Relaxed structures from a DFT study of these cases:
- rock-salt MgO with 4 Be for Mg in 16 formula units; one quasi-random cell, stress-free
- wurtzite MgO with 4 Be for Mg in 16 formula units; one quasi-random cell, stress-free
- wurtzite BeO; stress-free

They can include metastable forms, forms that only their symmetry keeps from distorting, and reference structures, such as a clean host or a free molecule. Many lattices were held, and may come from another functional. Learned potentials proposed many of the starting structures, and made any amorphous part.

A crystal, started in the rock salt structure (4 Be, 12 Mg and 16 O atoms), loosely relaxed in PBEsol with the lattice free:
32
Lattice="4.1383 4.1559 4.0907 4.2458 4.2623 -4.3048 -4.0483 4.172 -4.1971" pbc="T T T"
Be 0.666 6.886 -6.87
O 2.229 10.375 -6.44
O 0.273 8.286 -6.319
Mg 4.27 8.379 -4.376
Mg -1.877 6.305 -4.309
Mg 2.118 6.261 -4.255
Mg 0.212 8.304 -4.24
O 4.344 10.493 -4.247
O -2.121 4.225 -4.067
O 0.092 6.28 -4.107
O 2.251 8.404 -4.051
Be 2.682 8.856 -2.59
Be -1.819 4.518 -2.454
O 4.118 8.271 -2.253
O 2.146 10.336 -2.255
O 6.219 10.462 -2.342
Mg 2.264 4.084 -2.243
O 2.153 6.074 -2.172
Mg 4.178 6.186 -2.241
Mg 6.23 8.411 -2.226
O -0.233 4.161 -2.128
Mg 0.147 6.31 -2.093
Be 0.498 8.694 -0.548
Mg 2.157 6.211 -0.185
Mg 6.281 6.321 -0.175
O 6.162 8.324 -0.178
Mg 4.168 8.386 -0.205
O 0.025 1.924 -0.072
O 2.077 4.116 -0.069
O 4.17 6.236 -0.118
Mg 4.063 6.261 1.92
O 4.067 4.182 2.177

A crystal, started in the rock salt structure (4 Be, 12 Mg and 16 O atoms), loosely relaxed in PBEsol with the lattice free:
32
Lattice="4.2097 4.1634 4.1877 4.2245 4.1902 -4.2294 -4.1242 4.1048 -4.2145" pbc="T T T"
Be 0.573 6.81 -6.827
O 0.112 8.161 -6.262
O 2.171 10.181 -6.283
Be 2.452 8.591 -5.918
O 2.214 8.295 -4.357
Mg -0.019 4.147 -4.176
Mg -1.975 6.19 -4.167
Mg 2.079 6.168 -4.19
Mg 0.119 8.203 -4.189
Mg 4.253 8.305 -4.153
O 0.027 6.188 -4.053
O 4.338 10.449 -4.124
Mg 2.205 4.035 -2.157
O 6.224 10.435 -2.218
O 2.135 6.029 -2.131
Mg 4.184 6.086 -2.141
O 4.112 8.193 -2.137
Mg 6.221 8.349 -2.069
O 2.112 10.244 -2.144
O -0.186 4.11 -2.041
Mg 0.117 6.248 -2.046
Be 2.652 8.764 -1.897
Be 0.488 8.585 -0.56
O 2.098 8.326 -0.4
Mg 2.167 6.197 -0.135
O 0.026 1.855 -0.046
O 2.063 4.084 0.03
O 4.182 6.193 -0.001
Mg 6.325 6.282 0.043
O 6.17 8.27 -0.03
Mg 4.103 6.237 2.036
O 4.053 4.18 2.197

A crystal, started in the rock salt structure (4 Be, 12 Mg and 16 O atoms), relaxed in PBEsol with the lattice free:
32
Lattice="4.1734 4.1619 4.0975 4.2664 4.2667 -4.2954 -4.0693 4.1627 -4.2023" pbc="T T T"
O 0.339 8.409 -6.567
Be 1.866 7.951 -6.176
O 2.225 8.389 -4.687
O 0.13 6.237 -4.446
Mg 2.299 10.411 -4.44
Mg 2.339 6.344 -4.312
Mg 0.21 8.38 -4.342
O 2.471 4.252 -4.227
Mg -2.02 6.201 -4.203
Be 4.12 12.116 -3.975
Mg 4.363 6.425 -2.303
O 0.312 8.356 -2.328
O 4.425 8.56 -2.252
O 2.414 10.474 -2.278
O 0.274 4.231 -2.221
Mg 0.056 6.229 -2.239
O 2.204 6.467 -2.232
Mg 0.185 2.144 -2.107
O -1.891 2.193 -2.131
Mg 2.253 4.23 -2.146
Be 3.856 9.97 -1.892
Be 1.752 7.998 -1.791
O 2.221 8.331 -0.338
O 0.11 6.349 -0.16
O 4.326 6.308 -0.184
Mg 0.079 4.25 -0.102
O 2.239 4.271 -0.11
Mg 4.277 8.322 -0.121
O 0.082 2.247 -0.047
Mg 2.197 6.311 -0.048
O 2.139 2.245 1.998
Mg 2.232 4.259 2.015

A crystal, started in the rock salt structure (4 Be, 12 Mg and 16 O atoms), relaxed in r2SCAN+rVV10 with the lattice free:
32
Lattice="4.1545 4.1414 4.0751 4.2522 4.2489 -4.2803 -4.0478 4.1423 -4.1826" pbc="T T T"
O 0.342 8.374 -6.539
Be 1.858 7.908 -6.142
O 2.221 8.349 -4.666
O 0.136 6.209 -4.425
Mg 2.294 10.36 -4.429
Mg 2.337 6.314 -4.296
Mg 0.214 8.342 -4.325
O 2.453 4.232 -4.21
Mg -2.005 6.175 -4.185
Be 4.09 12.047 -3.95
Mg 4.349 6.397 -2.301
O 0.315 8.316 -2.322
O 4.414 8.521 -2.252
O 2.411 10.433 -2.276
O 0.276 4.212 -2.212
Mg 0.059 6.199 -2.237
O 2.198 6.429 -2.226
Mg 0.189 2.137 -2.101
O -1.877 2.183 -2.122
Mg 2.243 4.219 -2.136
Be 3.832 9.91 -1.882
Be 1.741 7.953 -1.781
O 2.233 8.295 -0.354
O 0.113 6.322 -0.167
O 4.312 6.279 -0.189
Mg 0.083 4.232 -0.106
O 2.231 4.253 -0.111
Mg 2.196 6.285 -0.052
Mg 4.274 8.283 -0.126
O 0.084 2.236 -0.05
O 2.13 2.235 1.986
Mg 2.224 4.241 2

A crystal, started in the rock salt structure (4 Be, 12 Mg and 16 O atoms), relaxed in LDA with the lattice free:
32
Lattice="4.1198 4.1117 4.0514 4.2052 4.2094 -4.2345 -4.0247 4.1142 -4.1491" pbc="T T T"
O 0.318 8.308 -6.47
Be 1.846 7.868 -6.102
O 2.191 8.286 -4.614
O 0.124 6.162 -4.384
Mg 2.26 10.287 -4.367
Mg 2.293 6.264 -4.255
Mg 0.198 8.276 -4.287
O 2.426 4.196 -4.172
Mg -2 6.133 -4.15
Be 4.071 11.985 -3.927
Mg 4.297 6.339 -2.264
O 0.295 8.253 -2.289
O 0.258 4.176 -2.187
Mg 0.051 6.154 -2.206
O 2.168 6.383 -2.194
O 4.353 8.447 -2.213
O 2.369 10.342 -2.237
Mg 0.176 2.113 -2.08
O -1.878 2.165 -2.102
Mg 2.222 4.178 -2.119
Be 3.812 9.86 -1.87
Be 1.731 7.909 -1.766
O 2.173 8.229 -0.312
O 4.261 6.227 -0.17
Mg 0.07 4.196 -0.096
O 2.202 4.209 -0.102
O 0.104 6.273 -0.146
Mg 4.216 8.221 -0.113
O 0.075 2.208 -0.045
Mg 2.162 6.229 -0.043
O 2.11 2.21 1.979
Mg 2.202 4.206 1.995

A crystal, started in the wurtzite structure (4 Be, 12 Mg and 16 O atoms), loosely relaxed in PBEsol with the lattice free:
32
Lattice="6.6154 0.0495 0.0253 0.0585 5.8185 4.325 -0.0274 -5.7661 4.2507" pbc="T T T"
O 1.668 -1.052 2.082
Mg 1.714 0.918 2.095
O 3.572 1.879 2.134
Mg 3.344 -1.991 2.176
Mg 6.578 -1.889 2.227
O 4.941 -0.711 2.175
O 6.45 1.869 2.212
Be 5.023 0.998 2.549
O 4.736 -4.608 4.138
O 1.703 0.882 4.118
O 3.396 -2.212 4.175
O 4.995 0.986 4.239
Mg 3.279 2.018 4.199
O 3.17 4.071 4.246
O 1.484 -5.143 4.323
Mg 1.759 -1.072 4.307
Mg 0.091 1.92 4.344
O 0.166 3.975 4.337
Mg 6.529 -3.89 4.363
O 6.606 -1.912 4.356
Mg 4.889 -0.97 4.397
Mg 4.972 5.054 4.445
Be 1.638 4.837 4.698
Be 3.747 -3.606 4.823
O 3.259 1.98 6.145
O 1.871 -1.071 6.299
O 0.036 1.901 6.429
Mg 0.028 -1.928 6.493
O 4.759 -0.955 6.52
Mg 4.884 1.066 6.459
Mg 1.757 0.902 6.641
Be 3.255 -1.497 6.897

A crystal, started in the wurtzite structure (4 Be, 12 Mg and 16 O atoms), loosely relaxed in PBEsol with the lattice free:
32
Lattice="6.351 0.0138 0.0264 0.0327 5.4035 4.8201 0.0088 -5.4495 4.8707" pbc="T T T"
O 1.645 -0.966 1.675
O 3.373 1.96 1.895
O 4.715 -0.659 1.982
O 6.204 1.727 2.021
Mg 1.676 0.915 2.165
Mg 3.188 -1.818 2.422
Mg 6.35 -1.739 2.353
Be 4.798 0.965 2.483
O 1.637 0.792 4.147
O 4.778 0.919 4.151
O 3.015 3.741 4.159
O 6.354 -1.825 4.348
O 4.567 -4.37 4.399
O 3.171 -2.083 4.359
O 0.139 3.794 4.418
O 1.746 -4.592 4.625
Mg 3.153 1.85 4.64
Mg 0.08 1.785 4.734
Mg 4.67 4.618 4.821
Mg 6.309 -3.672 4.922
Mg 1.644 -0.999 4.868
Mg 4.702 -0.947 4.852
Be 1.659 4.523 4.867
Be 3.291 -3.579 5.033
O 3.205 1.788 6.58
O 0.079 1.69 6.748
O 1.777 -1.082 6.805
O 4.613 -1.006 6.871
Be 3.192 -1.82 7.326
Mg 6.365 -1.824 7.34
Mg 4.736 0.901 7.28
Mg 1.744 0.812 7.41

A crystal, started in the wurtzite structure (4 Be, 12 Mg and 16 O atoms), relaxed in PBEsol with the lattice free:
32
Lattice="6.3558 0.0067 -0.0193 -0.0062 5.3887 4.7988 -0.0178 -5.4465 4.8822" pbc="T T T"
Mg 1.727 0.852 1.885
Be 4.746 0.922 1.928
Mg 0.048 -1.753 2.011
Mg 3.16 -1.809 2.099
O 4.751 -0.716 2.445
O 6.264 1.582 2.366
O 3.379 1.819 2.449
O 1.618 -0.883 2.708
Be 1.701 4.395 4.292
Mg 0.049 1.687 4.421
Mg 3.162 1.784 4.386
Be 3.244 -3.678 4.526
Mg 4.716 -0.981 4.491
Mg 4.644 4.493 4.461
Mg 6.336 -3.709 4.599
Mg 1.629 -1.021 4.648
O 0.149 3.698 4.746
O 1.746 -4.721 4.775
O 4.749 0.901 5.018
O 2.972 3.624 4.969
O 4.586 -4.48 5.118
O 6.33 -1.845 5.076
O 3.179 -2.111 5.165
O 1.653 0.851 5.152
Be 3.249 -2.011 6.854
Mg 4.738 0.818 6.942
Mg 6.319 -1.916 7.035
Mg 1.683 0.778 7.165
O 4.554 -1.091 7.366
O -0.002 1.755 7.441
O 1.796 -1.216 7.486
O 3.264 1.815 7.69

A crystal, started in the wurtzite structure (4 Be, 12 Mg and 16 O atoms), loosely relaxed in r2SCAN+rVV10 with the lattice free:
32
Lattice="6.3334 0.0074 -0.019 -0.0054 5.375 4.7711 -0.0182 -5.4284 4.8492" pbc="T T T"
Mg 1.715 0.849 1.88
Be 4.729 0.921 1.916
Mg 0.047 -1.752 2.001
Mg 3.149 -1.802 2.088
O 4.736 -0.719 2.428
O 6.244 1.584 2.355
O 3.361 1.813 2.437
O 1.611 -0.883 2.689
Be 1.7 4.384 4.266
Mg 0.046 1.685 4.399
Mg 3.152 1.78 4.366
Mg 4.634 4.48 4.442
Be 3.238 -3.66 4.487
Mg 4.704 -0.972 4.461
Mg 6.316 -3.693 4.572
Mg 1.622 -1.012 4.622
O 1.733 -4.703 4.747
O 0.144 3.681 4.722
O 2.967 3.615 4.938
O 6.309 -1.836 5.042
O 4.732 0.899 4.987
O 4.573 -4.466 5.076
O 3.172 -2.095 5.122
O 1.646 0.852 5.116
Be 3.241 -2.002 6.807
Mg 4.722 0.817 6.902
Mg 6.298 -1.905 6.994
Mg 1.672 0.781 7.121
O 4.542 -1.083 7.323
O 1.784 -1.201 7.433
O -0.005 1.752 7.395
O 3.249 1.811 7.631

A crystal, started in the wurtzite structure (4 Be, 12 Mg and 16 O atoms), loosely relaxed in LDA with the lattice free:
32
Lattice="6.3023 0.0059 -0.0173 -0.0055 5.3386 4.728 -0.0158 -5.3986 4.8132" pbc="T T T"
Mg 1.714 0.845 1.859
Be 4.705 0.914 1.899
Mg 0.05 -1.74 1.984
Mg 3.132 -1.793 2.076
O 6.213 1.565 2.322
O 4.713 -0.711 2.401
O 3.352 1.801 2.411
O 1.603 -0.874 2.673
Be 1.689 4.354 4.225
Mg 3.137 1.766 4.33
Mg 4.678 -0.975 4.427
Mg 0.05 1.667 4.357
Mg 4.607 4.447 4.407
Mg 6.284 -3.677 4.548
Be 3.218 -3.646 4.459
Mg 1.617 -1.011 4.595
O 1.732 -4.681 4.698
O 0.15 3.661 4.665
O 4.711 0.89 4.943
O 2.945 3.591 4.895
O 4.547 -4.441 5.039
O 6.276 -1.827 5.007
O 3.156 -2.095 5.084
O 1.64 0.845 5.08
Be 3.223 -1.995 6.755
Mg 4.701 0.806 6.849
Mg 6.267 -1.898 6.95
Mg 1.669 0.77 7.072
O 4.515 -1.085 7.263
O -0.001 1.739 7.335
O 1.787 -1.208 7.368
O 3.238 1.796 7.572
